Relaxed structures from a DFT study of interstitial H near the interface of monoclinic HfO2(001) on amorphous SiO2

They can include metastable forms and reference structures, such as a clean host or a free molecule. Learned potentials proposed many of the starting structures, and made any amorphous part.

A periodic cell (HHf50O178Si39, charge +1), relaxed in r2SCAN:
268
Lattice="11.4649 0 0 0.1224 11.5557 0 0 0 26.6217" pbc="T T T"
O 0.529 4.08 0.034
O 10.471 1.843 0.085
O 2.877 8.641 0.073
O 7.928 8.855 0.113
O 3.43 11.312 0.085
O 1.185 6.72 0.207
O 6.098 4.157 0.284
O 2.755 2.288 0.493
O 0.578 9.298 0.497
O 7.438 0.263 0.601
O 9.642 5.279 0.553
O 5.471 7.01 0.722
Hf 5.665 11.41 0.655
Hf 3.559 6.778 0.896
Hf 9.981 9.019 0.961
Hf 0.758 2.235 1.204
Hf 7.714 4.505 1.21
Hf 9.104 0.8 1.384
Hf 4.683 3.188 1.363
Hf 2.387 10.093 1.536
Hf 0.119 5.581 1.574
O 3.578 4.911 1.737
Hf 6.808 8.003 1.669
O 1.167 0.313 1.766
O 8.276 2.703 1.79
O 5.823 9.737 1.874
O 10.617 7.358 1.994
O 5.444 1.453 2.349
O 10.105 10.7 2.386
O 0.889 3.771 2.533
O 7.728 6.17 2.451
O 3.265 8.348 2.553
O 10.788 1.753 2.729
O 8.596 8.677 2.714
O 6.266 4.035 2.807
O 1.633 6.27 2.844
O 3.822 10.967 2.782
O 3.511 2.857 3.215
O 10.314 5.125 3.24
O 8.114 0.569 3.27
O 1.22 9.738 3.263
O 5.862 7.586 3.481
Hf 0.189 0.005 3.636
Hf 7.114 2.305 3.663
Hf 2.597 4.626 3.685
Hf 9.475 6.975 3.694
Hf 4.807 9.355 3.734
Hf 3.946 1.061 4.012
Hf 10.832 3.36 4.139
Hf 1.748 7.938 4.114
Hf 8.64 10.313 4.079
Hf 6.294 5.696 4.154
O 1.907 0.797 4.403
O 8.826 3.046 4.498
O 4.296 5.398 4.472
O 6.627 10.039 4.45
O 11.2 7.574 4.559
O 5.837 1.324 5.025
O 10.518 10.557 5.037
O 1.282 3.646 5.096
O 8.194 5.936 5.11
O 3.621 8.256 5.152
O 11.12 1.477 5.335
O 4.345 10.732 5.348
O 6.569 3.792 5.38
O 2.039 6.085 5.425
O 8.916 8.397 5.361
O 3.565 2.059 5.894
O 1.337 8.985 5.919
O 8.252 11.314 5.92
O 10.471 4.384 5.962
O 5.93 6.607 6.043
Hf 1.563 1.749 6.271
Hf 8.451 4.066 6.331
Hf 10.82 8.642 6.318
Hf 6.252 10.974 6.283
Hf 3.905 6.365 6.366
Hf 9.871 0.437 6.694
Hf 5.286 2.757 6.699
Hf 3.079 9.665 6.729
Hf 0.75 5.066 6.768
Hf 7.673 7.359 6.768
O 2.103 11.459 7.037
O 8.934 2.252 7.135
O 4.335 4.541 7.14
O 6.693 9.14 7.106
O 11.288 6.863 7.217
O 10.847 10.301 7.636
O 6.18 1.063 7.657
O 1.622 3.363 7.716
O 8.547 5.664 7.768
O 3.973 7.968 7.762
O 4.752 10.533 7.936
O 0.063 1.316 7.955
O 6.979 3.641 7.997
O 9.327 8.215 8.008
O 2.417 5.926 8.054
O 8.788 0.104 8.525
O 4.237 2.435 8.533
O 1.981 9.316 8.514
O 11.117 4.717 8.628
O 6.629 7.039 8.675
Hf 7.87 1.891 8.901
Hf 5.635 8.816 8.933
Hf 1.057 11.132 8.863
Hf 3.283 4.208 8.964
Hf 10.21 6.527 9.016
Hf 4.672 0.607 9.281
Hf 9.352 9.857 9.328
Hf 0.115 2.905 9.372
Hf 7.05 5.215 9.417
Hf 2.471 7.569 9.43
O 2.669 0.271 9.667
O 7.373 9.505 9.753
O 9.593 2.485 9.881
O 5.047 4.902 9.862
O 0.495 7.118 9.906
O 11.23 10.135 10.194
O 6.555 0.845 10.259
O 1.958 3.218 10.328
O 8.91 5.451 10.43
O 4.392 7.731 10.387
O 0.421 1.011 10.548
O 5.118 10.223 10.518
O 7.291 3.316 10.552
O 2.78 5.593 10.664
O 9.641 7.954 10.669
O 4.27 1.652 11.065
O 2.09 8.826 11.121
O 8.943 10.945 11.145
O 11.196 3.92 11.316
Hf 2.278 1.211 11.528
O 6.661 6.143 11.51
Hf 9.155 3.636 11.617
Hf 4.672 5.908 11.639
Hf 7.052 10.412 11.622
Hf 0.115 8.27 11.681
Hf 6.088 2.185 11.8
Hf 10.728 11.536 11.831
Hf 3.838 9.453 11.903
Hf 1.497 4.636 12.009
Hf 8.471 7.025 12.146
O 3.007 11.137 12.333
O 7.542 8.707 12.445
O 4.957 3.857 12.516
O 1.419 6.845 12.582
O 11.004 9.841 12.704
O 9.613 1.669 12.791
O 7.182 0.646 12.873
O 2.454 2.92 12.857
O 10.46 7.075 13.012
O 3.974 7.671 13
O 0.691 0.666 13.14
O 7.566 3.05 13.063
O 9.17 5.016 13.077
O 5.443 10.476 13.081
O 3.188 5.353 13.326
O 4.725 1.574 13.587
Si 8.22 1.68 13.645
Si 3.931 3.088 13.55
Si 2.674 6.872 13.607
O 0.216 4.901 13.767
Si 10.145 5.826 14.129
Si 5.011 0.027 14.229
O 1.59 9.811 14.271
Si 0.849 11.294 14.456
H 0.407 4.377 14.554
O 8.701 6.828 14.588
O 10.802 11.057 15.042
O 3.789 3.422 15.084
O 2.264 7.396 15.083
O 3.918 10.988 15.067
O 8.197 1.646 15.265
O 6.125 0.224 15.367
Si 1.598 8.8 15.558
O 1.546 0.418 15.702
O 10.384 5.28 15.696
O 8.971 9.215 15.741
Si 8.477 7.677 15.957
O 11.512 8.664 15.988
Si 10.402 9.87 16.08
Si 6.879 1.354 16.224
Si 2.916 11.116 16.312
O 5.977 2.704 16.395
O 6.943 7.686 16.43
Si 4.58 3.538 16.481
O 4.765 5.125 16.689
O 2.441 9.598 16.7
Si 10.398 5.829 17.231
O 9.297 7.016 17.206
O 10.416 10.506 17.544
O 3.464 0.319 17.553
O 3.55 2.965 17.573
O 0.397 6.431 17.557
O 4.708 7.654 17.629
O 7.211 0.756 17.684
Si 6.221 8.245 17.77
O 6.455 9.835 17.8
Si 4.349 6.092 17.924
O 2.806 5.945 18.301
Si 3.129 1.659 18.415
O 10.124 4.724 18.411
Si 7.092 11.037 18.688
O 1.558 1.647 18.76
Si 1.363 6.362 18.853
O 5.257 5.551 19.144
Si 10.149 10.647 19.123
O 6.782 7.677 19.195
O 8.538 10.689 19.348
O 10.773 0.427 19.625
O 1.437 7.783 19.591
O 4.056 1.675 19.716
O 5.989 11.296 19.839
Si 10.846 4.423 19.869
O 0.767 5.262 19.876
O 10.83 9.402 19.905
Si 0.481 1.479 19.969
Si 6.299 6.386 20.046
O 11.187 2.88 20.128
O 7.561 5.464 20.388
Si 0.812 8.952 20.49
O 1.894 10.17 20.477
Si 4.918 0.729 20.696
O 9.929 4.859 21.129
O 1.312 1.024 21.303
O 5.505 6.751 21.423
O 5.976 1.659 21.479
Si 2.302 11.235 21.648
O 3.914 11.515 21.608
Si 8.427 5.002 21.672
O 5.271 4.135 21.935
O 0.614 8.485 22.032
O 7.805 3.581 22.218
Si 6.304 2.959 22.366
Si 5.057 5.639 22.514
O 8.34 6.175 22.807
O 3.556 5.775 23.037
O 1.799 10.576 23.064
Si 0.787 9.319 23.408
O 5.993 5.775 23.832
O 6.039 2.437 23.886
O 10.816 9.819 23.936
Si 7.362 6.567 24.055
O 10.103 0.695 24.313
O 1.672 4.735 24.332
O 7.066 8.128 24.296
O 11.252 2.97 24.394
Si 3.205 5.169 24.509
O 8.293 10.358 24.467
O 3.503 1.401 24.568
O 1.331 8.356 24.586
O 10.648 5.465 24.759
Si 9.813 10.747 24.78
Si 4.777 2.409 24.873
O 4.096 3.862 24.893
Si 0.314 4.356 25.047
Si 11.075 1.601 25.186
Si 7.264 9.404 25.289
O 8.081 5.994 25.407
O 1.1 1.042 25.662
O 3.467 6.221 25.655
O 5.938 10.209 25.695
Si 9.653 6.189 25.8
Si 2.734 1.074 25.961
O 10.111 7.702 26.003
Si 1.376 8.201 26.185
O 5.186 1.82 26.352
O 9.969 10.758 26.402

A periodic cell (HHf50O178Si39, net moment 1 μB), relaxed in r2SCAN:
268
Lattice="11.4649 0 0 0.1224 11.5557 0 0 0 26.6217" pbc="T T T"
O 0.518 4.089 0.035
O 10.466 1.848 0.086
O 2.86 8.65 0.071
O 7.915 8.858 0.109
O 3.424 11.322 0.081
O 1.165 6.728 0.197
O 6.099 4.169 0.284
O 2.744 2.299 0.489
O 9.628 5.289 0.544
O 0.563 9.308 0.499
O 7.429 0.269 0.601
O 5.447 7.023 0.727
Hf 5.655 11.42 0.671
Hf 3.536 6.787 0.911
Hf 9.966 9.029 0.967
Hf 0.749 2.244 1.212
Hf 7.71 4.51 1.22
Hf 9.093 0.809 1.392
Hf 4.683 3.199 1.372
Hf 2.379 10.105 1.539
Hf 0.107 5.59 1.579
O 3.572 4.915 1.729
Hf 6.794 8.006 1.673
O 1.16 0.325 1.761
O 8.273 2.709 1.79
O 5.819 9.745 1.872
O 10.6 7.364 1.986
O 5.438 1.457 2.347
O 7.717 6.178 2.45
O 10.096 10.706 2.382
O 0.879 3.781 2.533
O 3.259 8.361 2.547
O 10.779 1.761 2.729
O 8.585 8.686 2.71
O 6.259 4.037 2.808
O 1.636 6.284 2.82
O 3.818 10.978 2.775
O 3.507 2.868 3.214
O 10.306 5.136 3.237
O 8.107 0.579 3.27
O 1.215 9.752 3.257
O 5.855 7.596 3.482
Hf 0.182 0.018 3.644
Hf 7.108 2.314 3.679
Hf 2.586 4.637 3.687
Hf 9.462 6.987 3.701
Hf 4.801 9.367 3.74
Hf 3.938 1.071 4.022
Hf 1.741 7.948 4.115
Hf 8.631 10.321 4.087
Hf 10.82 3.369 4.151
Hf 6.286 5.703 4.165
O 1.9 0.81 4.397
O 6.618 10.052 4.446
O 8.816 3.057 4.498
O 4.288 5.406 4.461
O 11.192 7.59 4.543
O 5.831 1.337 5.026
O 10.512 10.571 5.032
O 1.275 3.658 5.092
O 8.189 5.947 5.108
O 3.613 8.27 5.143
O 11.114 1.488 5.332
O 4.34 10.748 5.342
O 6.563 3.804 5.383
O 2.028 6.096 5.399
O 8.909 8.409 5.352
O 3.558 2.069 5.893
O 1.328 8.993 5.907
O 8.245 11.321 5.918
O 10.461 4.387 5.963
O 5.919 6.612 6.039
Hf 1.554 1.764 6.281
Hf 10.811 8.651 6.32
Hf 6.244 10.983 6.294
Hf 8.439 4.077 6.35
Hf 3.889 6.372 6.366
Hf 9.865 0.448 6.705
Hf 5.277 2.771 6.717
Hf 3.068 9.679 6.732
Hf 0.745 5.078 6.773
Hf 7.659 7.367 6.779
O 2.1 11.477 7.027
O 8.925 2.259 7.131
O 4.326 4.55 7.132
O 6.684 9.15 7.095
O 11.269 6.868 7.192
O 10.842 10.308 7.629
O 6.174 1.068 7.658
O 1.614 3.37 7.71
O 3.965 7.978 7.744
O 8.536 5.673 7.767
O 4.744 10.543 7.934
O 0.058 1.321 7.952
O 6.97 3.646 8.005
O 2.405 5.938 8.011
O 9.317 8.226 7.995
O 8.782 0.111 8.522
O 4.232 2.447 8.538
O 1.97 9.345 8.489
O 11.123 4.734 8.626
O 6.62 7.051 8.669
Hf 7.863 1.903 8.912
Hf 5.62 8.829 8.944
Hf 1.058 11.145 8.867
Hf 3.272 4.228 8.98
Hf 10.197 6.538 9.016
Hf 4.677 0.619 9.295
Hf 9.345 9.859 9.33
Hf 0.122 2.922 9.388
Hf 2.473 7.582 9.421
Hf 7.028 5.232 9.461
O 2.677 0.279 9.664
O 7.367 9.514 9.745
O 5.025 4.902 9.845
O 9.595 2.478 9.87
O 0.464 7.18 9.867
O 11.222 10.146 10.186
O 6.567 0.856 10.262
O 1.98 3.211 10.317
O 8.935 5.443 10.425
O 4.38 7.798 10.368
O 0.43 1.01 10.547
O 5.13 10.259 10.522
O 7.298 3.315 10.56
O 2.691 5.753 10.584
O 9.611 7.957 10.656
O 4.287 1.655 11.082
O 2.075 8.851 11.1
O 8.942 10.939 11.147
O 11.22 3.873 11.309
Hf 2.286 1.214 11.539
O 6.667 6.086 11.48
Hf 9.192 3.633 11.613
Hf 7.049 10.406 11.624
Hf 4.584 5.828 11.655
Hf 0.106 8.274 11.669
Hf 6.106 2.193 11.821
Hf 10.733 11.534 11.823
Hf 3.836 9.438 11.881
Hf 1.581 4.665 11.991
Hf 8.441 6.998 12.129
O 3.018 11.135 12.336
O 7.526 8.69 12.431
O 5.009 3.817 12.627
O 1.405 6.913 12.616
O 11.01 9.846 12.708
O 9.631 1.642 12.803
O 7.188 0.632 12.885
O 2.473 2.869 12.887
O 10.44 7.078 12.991
O 3.959 7.699 13.016
O 0.693 0.662 13.138
O 7.603 3.036 13.071
O 9.178 5.007 13.077
O 5.452 10.439 13.094
O 3.162 5.388 13.355
O 4.732 1.518 13.623
Si 8.236 1.661 13.647
Si 3.94 3.019 13.578
Si 2.662 6.912 13.628
O 0.229 4.921 13.755
Si 10.167 5.823 14.104
Si 5.142 11.533 14.245
O 1.587 9.817 14.295
H 0.445 4.414 14.546
Si 0.852 11.3 14.456
O 8.699 6.82 14.585
O 3.766 3.382 15.107
O 2.267 7.411 15.124
O 3.935 10.936 15.101
O 10.807 11.067 15.057
O 8.199 1.626 15.273
O 6.135 0.183 15.387
Si 1.587 8.809 15.58
O 1.563 0.433 15.693
O 10.392 5.288 15.688
O 8.964 9.217 15.737
Si 8.475 7.673 15.942
O 11.498 8.667 16.002
Si 10.393 9.875 16.077
Si 6.88 1.333 16.223
Si 2.913 11.116 16.319
O 5.973 2.681 16.4
O 6.941 7.69 16.425
Si 4.579 3.524 16.482
O 4.768 5.114 16.682
O 2.406 9.616 16.737
Si 10.393 5.834 17.217
O 9.287 7.016 17.203
O 10.391 10.511 17.545
O 3.461 0.329 17.558
O 3.563 2.978 17.606
O 0.386 6.444 17.564
O 4.705 7.647 17.623
O 7.212 0.75 17.694
Si 6.218 8.24 17.763
O 6.449 9.83 17.815
Si 4.342 6.084 17.909
O 2.798 5.944 18.29
Si 3.126 1.664 18.422
O 10.122 4.725 18.401
Si 7.088 11.034 18.696
O 1.552 1.656 18.761
Si 1.358 6.362 18.85
O 5.241 5.544 19.139
Si 10.141 10.646 19.124
O 6.775 7.666 19.189
O 8.532 10.686 19.366
O 10.769 0.425 19.628
O 1.441 7.776 19.602
O 4.04 1.669 19.734
O 5.985 11.296 19.849
Si 10.838 4.424 19.859
O 0.763 5.258 19.872
O 10.831 9.4 19.899
Si 0.474 1.481 19.967
Si 6.284 6.378 20.037
O 11.175 2.881 20.127
O 7.544 5.452 20.38
Si 0.811 8.951 20.489
O 1.892 10.17 20.479
Si 4.912 0.727 20.705
O 9.917 4.863 21.117
O 1.308 1.026 21.3
O 5.492 6.75 21.414
O 5.969 1.663 21.487
Si 2.296 11.237 21.65
O 3.91 11.511 21.62
Si 8.416 5.007 21.665
O 5.26 4.138 21.94
O 0.605 8.491 22.033
O 7.797 3.588 22.221
Si 6.295 2.964 22.372
Si 5.046 5.644 22.514
O 8.327 6.191 22.788
O 3.548 5.785 23.04
O 1.787 10.582 23.064
Si 0.772 9.327 23.408
O 5.988 5.789 23.825
O 6.033 2.446 23.892
O 10.798 9.832 23.922
Si 7.356 6.585 24.044
O 10.093 0.705 24.312
O 1.666 4.737 24.333
O 7.054 8.145 24.285
O 11.242 2.979 24.396
Si 3.197 5.182 24.516
O 8.279 10.37 24.465
O 3.497 1.416 24.57
O 1.313 8.368 24.587
O 10.644 5.476 24.755
Si 9.8 10.757 24.779
Si 4.771 2.421 24.881
O 4.095 3.877 24.889
Si 0.306 4.365 25.05
Si 11.067 1.608 25.189
Si 7.25 9.416 25.291
O 8.079 6.01 25.387
O 1.094 1.044 25.65
O 3.453 6.234 25.659
O 5.926 10.223 25.696
Si 9.647 6.203 25.795
Si 2.725 1.085 25.962
O 10.102 7.716 25.994
Si 1.359 8.212 26.188
O 5.179 1.834 26.356
O 9.959 10.763 26.397

A periodic cell (HHf50O178Si39, net moment 1 μB), relaxed in r2SCAN:
268
Lattice="11.4649 0 0 0.1224 11.5557 0 0 0 26.6217" pbc="T T T"
O 0.523 4.088 0.047
O 10.482 1.844 0.099
O 2.868 8.65 0.083
O 7.927 8.846 0.112
O 3.439 11.326 0.082
O 1.161 6.736 0.193
O 6.141 4.17 0.297
O 2.765 2.302 0.505
O 9.636 5.303 0.531
O 0.576 9.317 0.509
O 7.44 0.261 0.622
Hf 5.665 11.413 0.694
O 5.449 7.02 0.754
Hf 3.537 6.789 0.946
Hf 9.984 9.025 0.976
Hf 0.769 2.243 1.22
Hf 7.747 4.5 1.24
Hf 9.113 0.796 1.401
Hf 4.718 3.201 1.385
Hf 2.399 10.108 1.545
Hf 0.124 5.592 1.581
O 3.6 4.906 1.739
Hf 6.816 7.994 1.68
O 1.181 0.323 1.767
O 8.301 2.697 1.805
O 5.851 9.735 1.887
O 10.621 7.362 1.996
O 5.467 1.456 2.361
O 10.123 10.698 2.395
O 0.906 3.783 2.539
O 7.743 6.172 2.465
O 3.287 8.366 2.558
O 10.806 1.758 2.738
O 8.608 8.679 2.723
O 6.288 4.031 2.821
O 1.675 6.288 2.804
O 3.856 10.98 2.765
O 3.54 2.867 3.227
O 10.327 5.129 3.237
O 8.137 0.57 3.285
O 1.245 9.75 3.269
O 5.886 7.591 3.499
Hf 0.209 0.016 3.653
Hf 7.14 2.307 3.689
Hf 2.613 4.633 3.69
Hf 9.489 6.982 3.714
Hf 4.833 9.363 3.745
Hf 3.97 1.066 4.027
Hf 1.769 7.944 4.122
Hf 8.664 10.312 4.098
Hf 10.852 3.364 4.157
Hf 6.317 5.697 4.177
O 1.933 0.804 4.398
O 8.849 3.05 4.506
O 4.318 5.405 4.464
O 6.651 10.045 4.454
O 11.223 7.577 4.553
O 5.865 1.326 5.035
O 10.546 10.563 5.043
O 1.307 3.649 5.095
O 8.223 5.938 5.124
O 3.644 8.261 5.15
O 11.147 1.48 5.336
O 4.37 10.74 5.341
O 6.598 3.793 5.388
O 2.055 6.089 5.393
O 8.944 8.397 5.375
O 3.594 2.056 5.902
O 1.361 8.978 5.919
O 8.279 11.306 5.931
O 10.494 4.381 5.97
O 5.955 6.597 6.056
Hf 1.589 1.754 6.283
Hf 10.847 8.63 6.34
Hf 6.278 10.967 6.298
Hf 8.475 4.066 6.358
Hf 3.92 6.369 6.365
Hf 9.904 0.429 6.711
Hf 5.319 2.756 6.718
Hf 3.103 9.672 6.737
Hf 0.776 5.074 6.782
Hf 7.697 7.352 6.798
O 2.132 11.465 7.029
O 8.965 2.244 7.133
O 4.366 4.54 7.126
O 6.712 9.129 7.094
O 11.298 6.856 7.214
O 10.88 10.288 7.641
O 6.217 1.055 7.662
O 1.653 3.362 7.708
O 8.576 5.656 7.788
O 4.002 7.97 7.751
O 4.78 10.533 7.93
O 0.097 1.307 7.952
O 7.013 3.634 8.004
O 2.444 5.934 7.999
O 9.349 8.204 8.035
O 8.831 0.092 8.528
O 4.281 2.438 8.542
O 2.01 9.338 8.499
O 11.166 4.722 8.639
O 6.666 7.041 8.694
Hf 7.906 1.883 8.908
Hf 5.66 8.816 8.947
Hf 1.088 11.132 8.873
Hf 3.332 4.223 8.96
Hf 10.227 6.522 9.067
Hf 4.711 0.605 9.293
Hf 0.17 2.905 9.381
Hf 2.507 7.577 9.424
Hf 9.381 9.842 9.352
Hf 7.094 5.214 9.469
O 2.713 0.267 9.662
O 7.396 9.54 9.722
O 5.088 4.884 9.848
O 9.648 2.445 9.872
O 0.508 7.164 9.876
O 11.263 10.128 10.202
O 6.603 0.837 10.259
O 2.046 3.182 10.291
O 8.984 5.384 10.444
O 4.421 7.784 10.379
O 7.341 3.285 10.545
O 2.761 5.739 10.547
O 5.148 10.254 10.514
O 0.468 0.992 10.552
O 9.675 7.909 10.745
O 4.329 1.622 11.092
O 2.101 8.824 11.116
O 8.973 10.939 11.15
O 11.296 3.846 11.303
Hf 2.325 1.187 11.539
O 6.718 6.053 11.522
Hf 9.25 3.609 11.59
Hf 4.645 5.819 11.647
Hf 7.058 10.449 11.599
Hf 0.123 8.243 11.691
Hf 6.148 2.192 11.814
Hf 10.764 11.515 11.832
Hf 1.702 4.608 11.922
Hf 3.868 9.425 11.885
Hf 8.382 7.003 12.329
O 3.033 11.111 12.343
O 7.499 8.721 12.354
O 5.055 3.799 12.621
O 1.425 6.843 12.59
O 11.014 9.815 12.716
O 9.66 1.616 12.818
O 7.209 0.649 12.888
O 2.526 2.84 12.879
O 3.977 7.698 13.02
O 0.709 0.642 13.149
O 7.646 3.05 13.051
O 9.401 4.859 13.15
O 5.467 10.447 13.095
O 10.498 7.038 13.181
O 3.234 5.379 13.312
O 4.754 1.509 13.649
Si 3.988 3.007 13.578
Si 2.687 6.886 13.604
Si 8.263 1.676 13.652
O 0.516 4.749 13.784
Si 10.534 5.615 13.991
O 1.596 9.8 14.283
Si 5.155 11.522 14.262
O 8.138 6.894 14.354
Si 0.847 11.274 14.463
H 0.754 4.226 14.559
O 3.795 3.434 15.088
O 2.251 7.377 15.093
O 3.95 10.918 15.121
O 10.801 11.039 15.06
O 8.197 1.648 15.28
O 6.153 0.178 15.399
O 8.929 9.146 15.527
O 10.468 5.369 15.594
Si 1.57 8.778 15.554
O 1.56 0.407 15.698
Si 8.235 7.675 15.742
O 11.475 8.628 15.938
Si 10.327 9.79 15.991
Si 6.88 1.343 16.231
Si 2.904 11.082 16.324
O 5.967 2.692 16.404
O 6.77 7.835 16.385
Si 4.578 3.541 16.485
O 4.758 5.126 16.738
O 2.381 9.58 16.723
O 9.06 6.938 16.968
Si 10.271 5.892 17.124
O 10.213 10.345 17.49
O 3.426 0.298 17.577
O 3.529 2.958 17.558
O 0.179 6.595 17.608
O 4.581 7.681 17.637
O 7.194 0.765 17.71
Si 6.091 8.293 17.763
Si 4.218 6.117 17.907
O 6.321 9.881 17.863
O 2.638 5.964 18.131
O 10.019 4.727 18.26
Si 3.079 1.662 18.392
O 1.498 1.675 18.697
Si 7.027 11.06 18.72
Si 1.239 6.372 18.804
Si 10.062 10.576 19.067
O 5.018 5.62 19.22
O 6.673 7.667 19.157
O 8.465 10.665 19.379
O 10.733 0.365 19.471
O 3.971 1.705 19.72
Si 10.726 4.393 19.721
O 0.675 5.187 19.749
O 1.397 7.722 19.656
Si 0.384 1.461 19.86
O 10.773 9.36 19.878
O 5.941 11.357 19.879
O 11.025 2.837 19.981
Si 6.163 6.408 20.037
O 7.412 5.445 20.327
Si 0.749 8.927 20.493
O 1.824 10.151 20.46
Si 4.829 0.768 20.707
O 9.819 4.863 20.976
O 1.19 1.019 21.217
O 5.86 1.702 21.516
O 5.464 6.806 21.455
Si 8.339 5.014 21.58
Si 2.201 11.251 21.606
O 3.81 11.543 21.591
O 5.225 4.185 21.971
O 0.546 8.494 22.044
O 7.755 3.595 22.166
Si 6.252 2.997 22.378
Si 5.029 5.691 22.549
O 8.293 6.198 22.71
O 1.705 10.618 23.035
O 3.536 5.824 23.088
Si 0.733 9.339 23.411
O 5.99 5.826 23.844
O 6.053 2.479 23.908
O 10.758 9.814 23.946
Si 7.377 6.606 24.005
O 10.111 0.704 24.325
O 7.09 8.168 24.264
O 11.233 2.985 24.408
O 1.692 4.699 24.353
O 8.262 10.412 24.496
O 3.52 1.435 24.582
Si 3.206 5.185 24.552
O 1.321 8.404 24.589
O 10.685 5.497 24.753
Si 9.79 10.768 24.8
Si 4.795 2.437 24.902
O 4.125 3.896 24.925
Si 0.319 4.363 25.06
Si 11.08 1.612 25.201
O 8.122 6.026 25.328
Si 7.255 9.419 25.301
O 1.114 1.062 25.658
O 3.445 6.237 25.696
O 5.924 10.207 25.721
Si 9.671 6.217 25.781
Si 2.746 1.095 25.971
O 10.124 7.729 25.999
Si 1.367 8.221 26.19
O 5.204 1.837 26.372
O 9.961 10.771 26.417
